Relaxed surfaces of Pd4CaAl (P4/mmm)

Miller indices refer to the conventional cell with roughly a = 4.1 Å, c = 11.5 Å. A slab's termination, or an adsorbate's site, needn't be the most stable one. Unless it was free, the lattice is the bulk crystal's, which may come from another functional.

A (001) slab (2 Al, 2 Ca and 8 Pd atoms), relaxed in RPBE with the first 6 atoms held:
12
Lattice="4.2057 0 0 0 4.2057 0 0 0 24.5063" pbc="T T F"
Ca 0 0 6.182
Pd 2.103 2.103 6.541
Pd 2.103 0 8.367
Pd 0 2.103 8.367
Ca 0 0 10.419
Pd 2.103 2.103 10.501
Pd 2.103 0 12.66
Pd 0 2.103 12.66
Al 0 0 14.232
Al 2.103 2.103 14.218
Pd 2.103 0 15.731
Pd 0 2.103 15.731

A (001) slab with H added as an adsorbate (4 Al, 4 Ca, 1 H and 16 Pd atoms), relaxed in RPBE with the first 16 atoms held:
25
Lattice="4.2057 4.2057 0 -4.2057 4.2057 0 0 0 24.5063" pbc="T T F"
Pd 0 2.103 6.267
Pd -2.103 4.206 6.267
Pd 2.103 4.206 6.267
Pd 0 6.309 6.267
Al 0 0 7.767
Al -2.103 2.103 7.781
Al 2.103 2.103 7.781
Al 0 4.206 7.767
Pd 0 2.103 9.338
Pd -2.103 4.206 9.338
Pd 2.103 4.206 9.338
Pd 0 6.309 9.338
Pd -2.103 2.103 11.506
Pd 2.103 2.103 11.506
Ca 0 0 11.588
Ca 0 4.206 11.588
Pd -0.04 2.107 13.627
Pd -2.103 4.187 13.626
Pd 2.103 4.293 13.648
Pd 0.04 6.313 13.627
Pd 2.103 2.155 15.357
Pd 2.103 6.302 15.577
Ca -4.157 4.204 15.859
Ca -0.049 4.204 15.859
H -2.103 2.976 16.983

A (001) slab with H added as an adsorbate (4 Al, 4 Ca, 1 H and 16 Pd atoms), relaxed in RPBE with the first 16 atoms held:
25
Lattice="4.2057 4.2057 0 -4.2057 4.2057 0 0 0 24.5063" pbc="T T F"
Pd 0 2.103 6.267
Pd -2.103 4.206 6.267
Pd 2.103 4.206 6.267
Pd 0 6.309 6.267
Al 0 0 7.767
Al -2.103 2.103 7.781
Al 2.103 2.103 7.781
Al 0 4.206 7.767
Pd 0 2.103 9.338
Pd -2.103 4.206 9.338
Pd 2.103 4.206 9.338
Pd 0 6.309 9.338
Pd -2.103 2.103 11.506
Pd 2.103 2.103 11.506
Ca 0 0 11.588
Ca 0 4.206 11.588
Pd 0 2.101 13.521
Pd -2.103 4.204 13.653
Pd 2.103 4.204 13.653
Pd 0 6.307 13.727
Pd -1.84 2.099 15.538
Pd 1.84 2.099 15.538
Ca 0 4.379 15.827
Ca 0 8.23 15.829
H 0 2.098 16.228
